Relaxed structures from a DFT study of these cases:
- the reaction CHO2* + H* → H2 + CO2* at a full inhibitor layer of HCOOH (bound by HCOOH + NH2* → CHO2* + NH3; 4.3 per nm²) on amorphous Si3N4 with 4.3 NH2 and 4.3 NH per nm²
- the reaction CHO2* + H* → HCOOH at a full inhibitor layer of HCOOH (bound by HCOOH + NH2* → CHO2* + NH3; 4.3 per nm²) on amorphous Si3N4 with 4.3 NH2 and 4.3 NH per nm²

They can include metastable forms and reference structures, such as a clean host or a free molecule. Learned potentials proposed many of the starting structures, and made any amorphous part.

A slab (C4H21N41O8Si31), relaxed in r2SCAN+rVV10 with the first 39 atoms held:
105
Lattice="10.7284 0 0 0.5929 10.8538 0 0 0 27.5" pbc="T T F"
H 2.188 4.547 6
H 5.754 2.33 6.18
H 10.494 4.261 6.169
H 3.997 7.335 6.398
H 6.981 8.052 6.417
H 3.483 2.948 6.589
H 6.258 10.457 6.727
H 5.228 4.859 6.786
Si 1.007 4.577 6.898
H 1.956 8.568 7.009
H 10.335 1.802 7.178
N 3.734 6.919 7.282
Si 5.192 1.868 7.478
N 3.711 2.662 7.536
N 8.811 6.255 7.483
H 2.967 10.382 7.474
N 5.474 0.144 7.553
H 8.732 0.884 7.605
H 11.187 8.916 7.608
N 0.959 6.191 7.706
Si 7.428 7.49 7.714
N 8.138 0.096 7.828
Si 4.791 5.75 7.882
Si 2.231 7.385 7.867
N 10.335 8.554 8.019
N 1.193 3.546 8.275
Si 10.277 6.88 8.401
N 3.258 10.443 8.433
Si 10.619 2.415 8.501
N 6.178 6.616 8.522
Si 6.697 0.455 8.707
N 6.376 2.136 8.839
Si 2.889 3.427 8.774
Si 9.291 9.658 8.783
Si 8.696 4.95 8.914
N 7.897 8.588 8.904
N 9.094 3.269 8.985
N 3.942 4.813 9.137
N 2.371 7.853 9.543
Si 2.248 0.792 9.618
N 0.521 1.145 9.594
Si 3.478 9.266 9.638
Si 7.504 3.028 9.82
N 9.812 5.945 9.793
N 7.256 4.727 9.866
N 3.066 2.258 9.99
N 4.969 8.633 10.034
Si 6.632 8.9 10.037
Si 6.395 6.176 10.207
N 7.085 10.522 10.338
N 9.625 10.496 10.319
Si 3.768 5.187 10.813
N 3.405 10.566 10.816
Si 10.495 0.238 10.91
N 2.069 5.489 10.999
Si 1.847 7.181 11.075
N 7.034 7.554 11.075
N 4.982 6.263 11.214
N 7.772 2.485 11.454
Si 10.083 5.738 11.466
Si 8.394 10.326 11.514
Si 4.674 7.922 11.637
N 0.953 9.666 11.638
Si 3.554 2.443 11.669
N 10.633 4.097 11.848
N 11.029 7.124 11.793
Si 1.691 4.051 11.924
N 3.718 4.033 11.991
N 4.742 1.319 12.158
N 3.002 7.968 12.15
N 10.35 1.274 12.322
Si 9.45 2.76 12.273
Si 4.361 10.719 12.264
N 8.895 8.865 12.388
Si 6.447 1.758 12.506
N 2.018 2.453 12.508
N 8.702 5.945 12.47
Si 7.935 7.453 12.486
Si 10.577 8.613 12.501
N 5.263 9.277 12.604
N 7.362 0.395 12.892
Si 2.124 9.315 12.889
Si 1.157 1.231 13.258
H 8.696 5.391 13.32
N 2.932 10.765 13.355
H 5.473 9.134 13.585
H 7.762 10.696 13.715
O 6.247 2.843 13.769
O 9.059 3.244 13.813
O 6.994 7.461 13.903
N 0.818 8.85 13.919
H 0.821 8.258 14.735
H 8.775 1.474 14.814
O 0.642 1.587 14.806
C 5.702 2.364 14.908
C 8.791 2.562 14.95
O 5.574 1.192 15.143
C 7.642 7.44 15.079
O 8.839 7.441 15.191
O 2.588 2.396 15.624
H 5.411 3.174 15.585
C 1.44 2.092 15.771
H 6.939 7.428 15.922
O 8.588 3.128 15.982
H 0.874 2.198 16.706

A slab (C5H21N41O10Si31), relaxed in r2SCAN+rVV10 with the first 39 atoms held:
108
Lattice="10.7284 0 0 0.5929 10.8538 0 0 0 27.5" pbc="T T F"
H 2.188 4.547 6
H 5.754 2.33 6.18
H 10.494 4.261 6.169
H 3.997 7.335 6.398
H 6.981 8.052 6.417
H 3.483 2.948 6.589
H 6.258 10.457 6.727
H 5.228 4.859 6.786
Si 1.007 4.577 6.898
H 1.956 8.568 7.009
H 10.335 1.802 7.178
N 3.734 6.919 7.282
Si 5.192 1.868 7.478
N 3.711 2.662 7.536
N 8.811 6.255 7.483
H 2.967 10.382 7.474
N 5.474 0.144 7.553
H 8.732 0.884 7.605
H 11.187 8.916 7.608
N 0.959 6.191 7.706
Si 7.428 7.49 7.714
N 8.138 0.096 7.828
Si 4.791 5.75 7.882
Si 2.231 7.385 7.867
N 10.335 8.554 8.019
N 1.193 3.546 8.275
Si 10.277 6.88 8.401
N 3.258 10.443 8.433
Si 10.619 2.415 8.501
N 6.178 6.616 8.522
Si 6.697 0.455 8.707
N 6.376 2.136 8.839
Si 2.889 3.427 8.774
Si 9.291 9.658 8.783
Si 8.696 4.95 8.914
N 7.897 8.588 8.904
N 9.094 3.269 8.985
N 3.942 4.813 9.137
N 2.371 7.853 9.543
Si 2.276 0.8 9.615
N 0.556 1.148 9.56
Si 3.47 9.266 9.643
Si 7.496 3.03 9.833
N 9.79 5.956 9.813
N 7.271 4.74 9.89
N 3.101 2.262 9.984
N 4.969 8.653 10.042
Si 6.623 8.928 10.012
Si 6.402 6.188 10.204
N 7.103 10.533 10.328
N 9.652 10.559 10.294
Si 3.922 5.082 10.831
N 3.425 10.567 10.814
Si 10.545 0.26 10.886
N 7.018 7.589 11.042
Si 1.956 7.066 11.11
N 4.996 6.288 11.226
N 2.285 5.331 11.267
N 7.786 2.461 11.451
Si 10.04 5.728 11.49
Si 8.429 10.383 11.484
Si 3.682 2.443 11.603
N 4.667 3.791 11.625
Si 4.688 7.931 11.644
N 0.973 9.665 11.581
N 11.1 7.051 11.764
N 10.506 4.094 11.885
N 4.758 1.247 12.173
N 3.024 7.991 12.151
N 10.513 1.334 12.272
Si 9.432 2.715 12.297
Si 1.455 4.221 12.346
N 8.954 8.905 12.304
Si 4.396 10.69 12.269
Si 7.924 7.575 12.418
Si 10.63 8.587 12.412
Si 6.446 1.759 12.511
N 2.23 2.687 12.532
N 8.724 6.067 12.546
H 4.904 4.102 12.566
N 5.296 9.239 12.652
Si 2.127 9.361 12.847
N 7.388 0.401 12.884
Si 1.319 1.382 13.201
N 2.952 10.817 13.316
H 5.382 9.086 13.655
H 7.785 10.685 13.697
O 6.231 2.825 13.787
O 8.988 2.956 13.856
O 1.419 4.908 13.89
C 8.387 6.093 13.921
N 0.828 8.836 13.859
O 7.439 7.155 13.963
O 3.649 5.203 14.083
C 2.536 5.255 14.539
H 9.152 1.083 14.678
O 0.798 1.768 14.734
H 0.876 8.215 14.653
C 8.881 2.117 14.916
C 5.751 2.314 14.948
O 8.778 5.505 14.869
O 5.58 1.138 15.127
H 2.305 5.608 15.553
C 1.539 2.267 15.743
O 2.697 2.561 15.665
H 5.549 3.106 15.673
O 8.508 2.494 15.984
H 0.918 2.376 16.642
